Relaxed structures from a DFT study of interstitial Cu at the Ga core of the 30° Shockley partial in GaAs (F-43m)

They can include metastable forms and reference structures, such as a clean host or a free molecule. Learned potentials proposed many of the starting structures, and made any amorphous part.

The host after the guest has left (288 As and 288 Ga atoms), relaxed in r2SCAN:
576
Lattice="21.4436 -19.6645 0.9696 20.3312 19.6645 -0.8532 0 0 16.0337" pbc="T T T"
As 12.496 9.411 -0.356
Ga 28.726 10.222 -0.28
As 17.198 6.135 -0.179
Ga 26.462 6.937 -0.198
As 19.491 9.397 -0.161
As 26.429 9.388 -0.205
Ga 14.832 10.219 -0.231
Ga 21.808 10.209 -0.155
As 14.857 12.679 -0.207
As 21.917 2.852 -0.061
Ga 17.263 3.684 -0.111
Ga 24.223 3.669 -0.084
As 24.155 6.122 -0.143
Ga 19.518 6.944 -0.145
As 21.808 12.664 -0.123
Ga 17.188 13.49 -0.131
Ga 24.117 13.479 -0.149
As 24.141 15.934 -0.077
As 17.251 15.946 -0.045
Ga 19.583 16.78 -0.02
As 12.97 -0.454 0.144
As 19.728 -0.413 0.075
Ga 15.215 0.416 0.058
Ga 22.032 0.4 0.061
Ga 12.989 -2.915 0.29
Ga 26.86 -2.851 0.251
As 29.301 -6.927 0.406
As 31.657 -3.564 0.409
Ga 10.731 -6.304 0.471
Ga 31.627 -6.046 0.5
As 10.759 -3.894 0.478
Ga 32.124 0.623 0.546
As 8.395 -7.008 0.599
Ga 6.103 -2.897 0.72
Ga 34.043 -2.82 0.825
As 6.144 -0.423 0.86
Ga 3.907 0.446 0.965
As 41.228 -0.421 1.103
As 34.295 -0.403 1.212
Ga 38.936 0.412 1.165
As 4.223 2.889 1.202
Ga 6.584 3.691 1.268
As 6.639 6.148 1.371
Ga 34.484 3.759 1.463
As 34.536 6.198 1.52
Ga 8.984 6.934 1.56
Ga 11.33 10.259 1.621
As 11.429 2.812 1.686
As 32.24 2.905 1.665
As 13.691 6.134 1.726
Ga 29.914 6.995 1.685
As 29.895 9.435 1.704
As 9.584 -0.619 1.766
Ga 13.745 3.678 1.802
Ga 27.685 3.678 1.84
As 27.626 6.135 1.799
Ga 16.02 6.948 1.81
As 16.003 9.404 1.787
As 22.964 9.39 1.846
Ga 18.329 10.215 1.841
Ga 25.273 10.202 1.808
As 25.265 12.654 1.836
As 18.435 2.859 1.917
As 25.388 2.855 1.924
Ga 20.748 3.672 1.929
As 20.682 6.125 1.868
Ga 22.994 6.938 1.859
As 18.343 12.67 1.874
Ga 20.663 13.488 1.893
Ga 25.525 0.4 2.034
As 20.714 15.944 1.974
Ga 23.03 16.776 1.957
As 16.279 -0.413 2.119
As 23.224 -0.419 2.068
As 30.282 -0.331 2.076
Ga 11.767 0.398 2.078
Ga 18.577 0.41 2.077
As 18.735 -16.787 2.201
Ga 21.046 -15.955 2.172
As 21.109 -13.499 2.249
As 21.047 -3.682 2.197
Ga 16.411 -2.866 2.221
Ga 23.36 -2.869 2.201
Ga 16.505 -12.662 2.302
Ga 23.429 -12.68 2.261
As 16.508 -10.213 2.332
As 23.453 -10.223 2.291
Ga 18.815 -9.4 2.29
Ga 25.778 -9.408 2.336
As 25.774 -6.95 2.311
As 18.793 -6.948 2.276
Ga 21.104 -6.134 2.261
As 14.118 -3.702 2.309
As 28.068 -3.664 2.288
Ga 30.378 -2.759 2.324
Ga 14.158 -6.156 2.353
Ga 28.1 -6.121 2.38
Ga 9.559 -3.008 2.409
As 30.451 -10.254 2.488
Ga 11.879 -9.439 2.467
As 11.864 -6.997 2.497
As 32.793 -6.93 2.539
Ga 7.236 -6.199 2.616
As 7.253 -3.754 2.67
Ga 7.497 0.417 2.748
Ga 35.135 -6.148 2.757
As 35.19 -3.688 2.836
Ga 37.541 -2.878 2.935
As 2.84 -0.423 2.975
Ga 0.558 0.423 3.034
As 37.76 -0.421 3.151
Ga 35.473 0.438 3.192
As 7.799 2.831 3.26
As 35.618 2.898 3.436
Ga 33.378 6.979 3.546
Ga 10.172 3.59 3.611
Ga 31.086 3.769 3.63
As 10.166 6.075 3.597
As 31.063 6.209 3.677
Ga 12.495 6.934 3.703
As 12.497 9.409 3.653
Ga 28.738 10.228 3.722
As 14.929 2.856 3.85
As 17.192 6.128 3.83
Ga 26.465 6.947 3.805
As 19.493 9.395 3.847
As 26.434 9.399 3.802
Ga 14.829 10.222 3.779
As 14.85 12.685 3.804
As 21.919 2.854 3.943
As 28.828 2.872 3.858
Ga 17.256 3.674 3.901
Ga 24.221 3.673 3.916
As 24.16 6.126 3.861
Ga 19.515 6.94 3.864
Ga 21.81 10.211 3.854
As 21.82 12.668 3.884
Ga 17.182 13.492 3.878
Ga 24.134 13.488 3.858
As 24.185 15.948 3.929
Ga 28.956 0.411 3.963
As 17.239 15.948 3.964
Ga 19.568 16.776 3.991
As 19.765 -0.417 4.072
As 26.662 -0.414 4.078
Ga 15.058 0.412 4.091
Ga 22.058 0.403 4.055
As 22.189 -16.78 4.17
Ga 17.592 -15.954 4.224
Ga 24.516 -15.949 4.183
As 17.578 -3.689 4.221
As 24.54 -3.686 4.229
Ga 19.88 -2.868 4.191
As 12.734 -0.434 4.2
As 17.643 -13.497 4.293
As 24.586 -13.495 4.269
Ga 19.954 -12.678 4.262
Ga 26.918 -12.683 4.334
As 19.969 -10.222 4.292
Ga 15.349 -9.415 4.349
Ga 22.285 -9.406 4.291
As 15.328 -6.965 4.342
As 22.27 -6.951 4.275
Ga 17.631 -6.142 4.282
Ga 24.591 -6.14 4.3
Ga 12.942 -2.883 4.302
Ga 26.861 -2.861 4.255
As 13.05 -10.248 4.436
As 26.951 -10.222 4.354
As 29.295 -6.934 4.414
As 31.637 -3.598 4.404
Ga 29.284 -9.406 4.464
Ga 10.673 -6.141 4.488
Ga 31.626 -6.079 4.509
As 10.64 -3.661 4.501
As 8.386 -6.989 4.606
Ga 6.173 -2.9 4.722
Ga 33.998 -2.877 4.835
As 6.42 -0.436 4.818
Ga 4.095 0.419 4.938
As 41.16 -0.424 5.125
As 34.285 -0.422 5.186
Ga 38.875 0.42 5.183
As 4.253 2.876 5.201
Ga 6.6 3.68 5.261
As 6.649 6.141 5.368
Ga 34.541 3.761 5.48
As 34.53 6.198 5.54
Ga 32.2 0.655 5.564
Ga 8.989 6.933 5.562
Ga 11.331 10.255 5.631
As 11.389 2.789 5.717
As 32.223 3.03 5.668
As 13.68 6.116 5.739
Ga 29.908 6.995 5.695
As 29.893 9.435 5.711
Ga 13.727 3.653 5.82
Ga 27.661 3.692 5.847
As 27.617 6.144 5.807
Ga 16.012 6.938 5.818
As 16.001 9.397 5.792
Ga 18.328 10.21 5.846
Ga 25.272 10.197 5.817
As 18.44 2.858 5.922
As 25.371 2.856 5.931
Ga 20.751 3.672 5.935
As 20.684 6.124 5.874
Ga 22.995 6.936 5.865
As 22.963 9.388 5.854
As 25.26 12.647 5.85
As 18.346 12.667 5.876
Ga 20.667 13.488 5.896
Ga 23.038 16.782 5.95
As 30.129 -0.414 6.041
Ga 18.592 0.409 6.048
As 20.722 15.944 5.971
As 16.302 -0.42 6.065
As 23.193 -0.422 6.085
Ga 25.483 0.404 6.054
As 18.723 -16.783 6.215
Ga 21.038 -15.952 6.184
As 21.041 -3.686 6.211
Ga 16.412 -2.872 6.213
Ga 23.353 -2.872 6.211
As 21.104 -13.497 6.259
Ga 16.505 -12.666 6.315
Ga 23.424 -12.674 6.272
As 16.503 -10.216 6.347
As 23.451 -10.219 6.3
Ga 18.813 -9.404 6.302
Ga 25.778 -9.407 6.347
As 18.788 -6.951 6.29
As 25.774 -6.949 6.321
Ga 14.162 -6.161 6.346
Ga 21.1 -6.138 6.273
As 14.12 -3.709 6.287
As 28.068 -3.667 6.304
Ga 11.629 0.387 6.274
Ga 11.878 -9.446 6.438
As 11.867 -7.004 6.436
Ga 28.102 -6.129 6.393
Ga 30.412 -2.857 6.364
As 30.452 -10.256 6.494
As 32.791 -6.935 6.554
Ga 7.23 -6.211 6.635
Ga 9.527 -3.007 6.626
As 7.229 -3.771 6.715
Ga 35.13 -6.142 6.77
As 35.171 -3.678 6.861
Ga 37.526 -2.878 6.943
As 2.875 -0.415 6.913
Ga 7.358 0.438 6.946
Ga 0.585 0.422 6.987
As 37.683 -0.415 7.166
As 9.522 -0.613 7.256
Ga 35.386 0.451 7.292
As 7.763 2.857 7.288
As 35.603 2.903 7.479
Ga 10.152 3.608 7.634
As 10.158 6.086 7.609
Ga 33.372 6.998 7.57
Ga 31.054 3.764 7.722
As 31.061 6.205 7.685
Ga 12.492 6.936 7.713
As 12.497 9.409 7.662
Ga 28.726 10.221 7.729
As 17.199 6.133 7.837
Ga 26.458 6.939 7.822
As 26.428 9.39 7.812
Ga 14.831 10.22 7.783
As 14.856 12.682 7.805
As 14.951 2.854 7.857
As 28.798 2.887 7.862
Ga 17.265 3.683 7.905
Ga 24.217 3.671 7.933
As 24.152 6.123 7.873
Ga 19.519 6.942 7.871
As 19.492 9.395 7.854
Ga 21.809 10.207 7.862
As 21.81 12.662 7.893
Ga 17.189 13.491 7.88
Ga 24.119 13.477 7.867
As 24.143 15.932 7.939
Ga 28.934 0.444 8.009
As 21.913 2.852 7.955
As 17.252 15.948 7.959
Ga 19.584 16.781 7.99
As 19.721 -0.415 8.088
As 26.656 -0.417 8.065
Ga 15.217 0.416 8.075
Ga 22.022 0.4 8.071
As 22.197 -16.782 8.168
Ga 17.587 -15.956 8.24
Ga 24.525 -15.952 8.181
As 17.562 -3.684 8.232
As 24.536 -3.687 8.236
Ga 19.866 -2.866 8.2
As 12.972 -0.455 8.161
As 17.638 -13.499 8.307
As 24.59 -13.497 8.269
Ga 19.95 -12.68 8.273
Ga 26.924 -12.693 8.336
As 19.969 -10.225 8.302
Ga 22.285 -9.408 8.302
As 22.27 -6.954 8.283
Ga 17.62 -6.138 8.292
Ga 24.59 -6.141 8.309
Ga 12.989 -2.916 8.306
Ga 26.856 -2.865 8.272
As 13.028 -10.218 8.446
As 26.952 -10.23 8.362
Ga 15.338 -9.41 8.36
As 15.313 -6.958 8.353
As 29.294 -6.939 8.427
As 31.649 -3.602 8.446
Ga 29.285 -9.412 8.473
Ga 10.732 -6.306 8.487
Ga 31.626 -6.083 8.526
As 10.76 -3.896 8.494
As 8.395 -7.009 8.612
Ga 6.105 -2.898 8.736
Ga 34.008 -2.805 8.869
As 6.149 -0.424 8.874
Ga 3.913 0.446 8.977
As 41.21 -0.419 9.102
Ga 38.913 0.415 9.157
As 4.226 2.888 9.218
As 34.151 -0.359 9.266
Ga 6.586 3.69 9.284
As 6.64 6.147 9.388
Ga 34.485 3.752 9.522
As 34.526 6.193 9.552
Ga 8.985 6.933 9.578
Ga 11.332 10.253 9.641
As 11.43 2.812 9.703
As 32.186 3 9.705
As 13.692 6.133 9.743
Ga 29.902 7.006 9.703
As 29.89 9.443 9.716
As 9.587 -0.62 9.783
Ga 13.746 3.677 9.819
As 27.619 6.137 9.819
Ga 16.021 6.947 9.825
As 16.005 9.403 9.8
Ga 25.273 10.202 9.827
As 18.437 2.858 9.935
As 25.377 2.856 9.944
Ga 20.75 3.672 9.949
Ga 27.674 3.682 9.899
As 20.682 6.124 9.885
Ga 22.995 6.937 9.878
As 22.964 9.39 9.864
Ga 18.33 10.214 9.855
As 18.345 12.67 9.885
As 25.266 12.654 9.854
Ga 20.664 13.488 9.906
As 30.039 -0.406 10.017
As 20.716 15.944 9.984
Ga 23.031 16.776 9.97
As 16.28 -0.414 10.136
As 23.198 -0.422 10.08
Ga 11.769 0.398 10.095
Ga 18.578 0.41 10.095
Ga 25.49 0.404 10.056
As 18.731 -16.788 10.218
Ga 21.045 -15.956 10.187
As 21.041 -3.686 10.214
Ga 16.411 -2.866 10.237
Ga 23.352 -2.872 10.22
As 21.107 -13.501 10.266
Ga 16.499 -12.667 10.327
Ga 23.427 -12.683 10.278
As 23.45 -10.226 10.308
Ga 18.811 -9.404 10.308
As 18.788 -6.952 10.293
As 25.767 -6.957 10.33
Ga 21.1 -6.138 10.279
As 14.118 -3.703 10.326
As 28.049 -3.679 10.317
As 16.502 -10.218 10.352
Ga 25.775 -9.413 10.354
Ga 14.158 -6.157 10.37
Ga 28.093 -6.136 10.405
Ga 9.559 -3.008 10.425
Ga 30.368 -2.822 10.362
Ga 32.172 0.66 10.423
As 30.452 -10.256 10.507
Ga 11.878 -9.44 10.486
As 11.863 -6.997 10.513
As 32.797 -6.937 10.564
Ga 7.236 -6.198 10.631
As 7.253 -3.754 10.686
Ga 35.138 -6.148 10.77
Ga 7.499 0.416 10.765
As 35.195 -3.69 10.851
Ga 37.551 -2.888 10.944
As 2.842 -0.423 10.981
Ga 0.561 0.424 11.031
As 37.785 -0.433 11.148
Ga 35.499 0.371 11.241
As 7.8 2.83 11.278
As 35.616 2.857 11.469
Ga 10.173 3.589 11.629
As 10.166 6.075 11.615
Ga 33.378 6.988 11.582
Ga 31.085 3.846 11.73
As 31.049 6.263 11.702
Ga 12.495 6.933 11.722
As 12.498 9.407 11.673
Ga 28.734 10.234 11.738
As 17.193 6.128 11.847
Ga 26.466 6.945 11.833
As 26.434 9.398 11.821
Ga 14.832 10.218 11.791
As 14.855 12.677 11.813
As 14.93 2.857 11.867
As 28.844 2.853 11.878
Ga 17.257 3.674 11.918
Ga 24.225 3.671 11.947
As 24.16 6.125 11.882
Ga 19.515 6.941 11.881
As 19.492 9.397 11.863
Ga 21.81 10.212 11.871
As 21.819 12.67 11.901
Ga 17.186 13.485 11.892
Ga 24.132 13.49 11.875
As 24.183 15.949 11.945
Ga 28.896 0.367 12.041
As 21.921 2.854 11.964
As 17.247 15.94 11.975
Ga 19.572 16.775 12.002
As 19.766 -0.416 12.093
As 26.608 -0.422 12.092
Ga 15.06 0.412 12.109
Ga 22.059 0.404 12.081
As 22.19 -16.78 12.182
Ga 17.578 -15.961 12.241
Ga 24.517 -15.949 12.198
As 17.578 -3.689 12.239
As 24.528 -3.692 12.247
Ga 19.879 -2.868 12.21
As 12.736 -0.433 12.218
As 17.64 -13.503 12.313
As 24.587 -13.494 12.285
Ga 19.95 -12.682 12.279
As 19.966 -10.225 12.309
Ga 22.282 -9.409 12.309
As 22.265 -6.955 12.292
Ga 17.632 -6.14 12.299
Ga 24.585 -6.144 12.319
Ga 12.943 -2.882 12.318
Ga 26.845 -2.864 12.287
Ga 26.919 -12.681 12.351
As 26.953 -10.22 12.372
Ga 15.35 -9.411 12.369
As 15.329 -6.962 12.359
As 29.3 -6.929 12.434
As 31.661 -3.579 12.432
As 13.051 -10.24 12.456
Ga 29.287 -9.402 12.483
Ga 10.673 -6.138 12.505
Ga 31.631 -6.062 12.527
As 10.64 -3.659 12.518
As 8.384 -6.985 12.622
Ga 6.172 -2.9 12.739
As 6.416 -0.436 12.834
Ga 34.045 -2.837 12.86
Ga 32.243 0.654 12.926
Ga 4.089 0.419 12.952
As 41.184 -0.425 13.124
Ga 38.909 0.421 13.18
As 4.251 2.876 13.217
As 34.387 -0.425 13.278
Ga 6.599 3.68 13.278
As 6.649 6.142 13.384
Ga 34.511 3.741 13.503
As 34.537 6.187 13.561
Ga 8.989 6.934 13.579
Ga 11.33 10.262 13.647
As 11.388 2.788 13.734
As 32.222 2.988 13.686
Ga 29.897 7.019 13.725
As 29.889 9.453 13.73
Ga 13.726 3.653 13.837
As 13.68 6.116 13.756
As 27.622 6.13 13.828
Ga 16.012 6.939 13.835
As 16 9.397 13.809
Ga 25.271 10.199 13.835
As 18.441 2.859 13.941
Ga 27.694 3.668 13.88
As 20.684 6.125 13.892
Ga 22.997 6.936 13.884
As 22.962 9.388 13.871
Ga 18.327 10.211 13.864
As 25.259 12.649 13.868
As 18.344 12.668 13.895
Ga 20.665 13.489 13.913
As 30.226 -0.339 14.012
As 25.388 2.856 13.956
Ga 20.752 3.673 13.955
As 20.719 15.946 13.989
Ga 23.035 16.783 13.968
As 16.304 -0.418 14.084
As 23.2 -0.421 14.111
Ga 18.595 0.41 14.069
Ga 25.493 0.403 14.097
As 18.725 -16.782 14.226
Ga 21.038 -15.951 14.197
As 21.041 -3.685 14.229
Ga 16.413 -2.87 14.231
Ga 23.352 -2.871 14.233
As 21.107 -13.496 14.275
Ga 16.503 -12.666 14.333
Ga 23.425 -12.672 14.288
As 23.453 -10.217 14.316
Ga 18.813 -9.403 14.32
As 18.789 -6.95 14.307
As 25.778 -6.944 14.337
Ga 21.1 -6.137 14.291
As 14.121 -3.706 14.304
As 28.079 -3.649 14.318
Ga 11.627 0.387 14.29
As 16.506 -10.216 14.364
Ga 25.78 -9.402 14.364
Ga 14.163 -6.158 14.364
Ga 28.106 -6.11 14.409
Ga 30.408 -2.772 14.355
As 30.453 -10.254 14.512
Ga 11.878 -9.439 14.457
As 11.867 -6.998 14.454
As 32.793 -6.926 14.571
Ga 9.526 -3.006 14.642
Ga 7.23 -6.212 14.654
As 7.228 -3.771 14.733
Ga 35.139 -6.156 14.782
As 35.197 -3.704 14.866
As 2.873 -0.414 14.931
Ga 37.547 -2.887 14.959
Ga 0.582 0.424 15.006
Ga 7.353 0.437 14.963
As 37.799 -0.434 15.176
As 9.519 -0.613 15.272
Ga 35.526 0.391 15.313
As 7.761 2.857 15.305
As 35.62 2.871 15.481
As 10.157 6.086 15.626
Ga 33.375 7.009 15.578
Ga 10.15 3.607 15.65
As 31.067 6.222 15.692
Ga 12.491 6.938 15.729
Ga 31.117 3.783 15.756
As 14.95 2.855 15.874
As 28.855 2.864 15.884
As 26.71 -0.406 16.087
Ga 29.043 0.4 16.073
As 22.195 -16.78 16.184
Ga 24.524 -15.952 16.197
As 17.564 -3.681 16.249
Ga 19.869 -2.864 16.219
Ga 17.581 -15.959 16.253
As 17.645 -13.501 16.321
As 24.59 -13.496 16.285
Ga 19.953 -12.679 16.289
As 19.972 -10.224 16.318
Ga 22.287 -9.406 16.318
As 22.274 -6.952 16.3
Ga 17.623 -6.134 16.309
Ga 24.594 -6.136 16.325
As 24.543 -3.684 16.252
Ga 26.925 -12.69 16.353
As 26.955 -10.225 16.378
Ga 15.342 -9.403 16.376
As 15.316 -6.953 16.37
As 13.034 -10.208 16.461
Ga 29.288 -9.402 16.488
